Relaxed crystal structures

YHSe (P-6m2), relaxed in r2SCAN+D4:
{"group": "P-6m2", "cell": {"a": 3.825, "c": 3.908}, "sites": [["Y", "1a", 0, 0, 0], ["H", "1c", "1/3", "2/3", 0], ["Se", "1f", "2/3", "1/3", 0.5]]}

LuHS (P-6m2), relaxed in r2SCAN+D4:
{"group": "P-6m2", "cell": {"a": 3.624, "c": 3.65}, "sites": [["Lu", "1a", 0, 0, 0], ["H", "1c", "1/3", "2/3", 0], ["S", "1f", "2/3", "1/3", 0.5]]}

ScHS (P-6m2), relaxed in r2SCAN+D4:
{"group": "P-6m2", "cell": {"a": 3.485, "c": 3.51}, "sites": [["Sc", "1a", 0, 0, 0], ["H", "1c", "1/3", "2/3", 0], ["S", "1f", "2/3", "1/3", 0.5]]}

LuHS (P63/mmc), relaxed in r2SCAN+D4:
{"group": "P6_3/mmc", "cell": {"a": 3.634, "c": 7.312}, "sites": [["Lu", "2c", "1/3", "2/3", 0.25], ["H", "2d", "1/3", "2/3", 0.75], ["S", "2a", 0, 0, 0]]}

LuHS (P4/nmm), relaxed in r2SCAN+D4:
{"group": "P4/nmm", "origin": 2, "cell": {"a": 3.624, "c": 6.475}, "sites": [["Lu", "2c", 0.25, 0.25, 0.2129], ["H", "2a", 0.75, 0.25, 0], ["S", "2c", 0.25, 0.25, 0.6534]]}

PaNS (P4/nmm), relaxed in r2SCAN+D4:
{"group": "P4/nmm", "origin": 2, "cell": {"a": 3.83, "c": 6.645}, "sites": [["Pa", "2c", 0.25, 0.25, 0.186], ["N", "2a", 0.75, 0.25, 0], ["S", "2c", 0.25, 0.25, 0.6313]]}
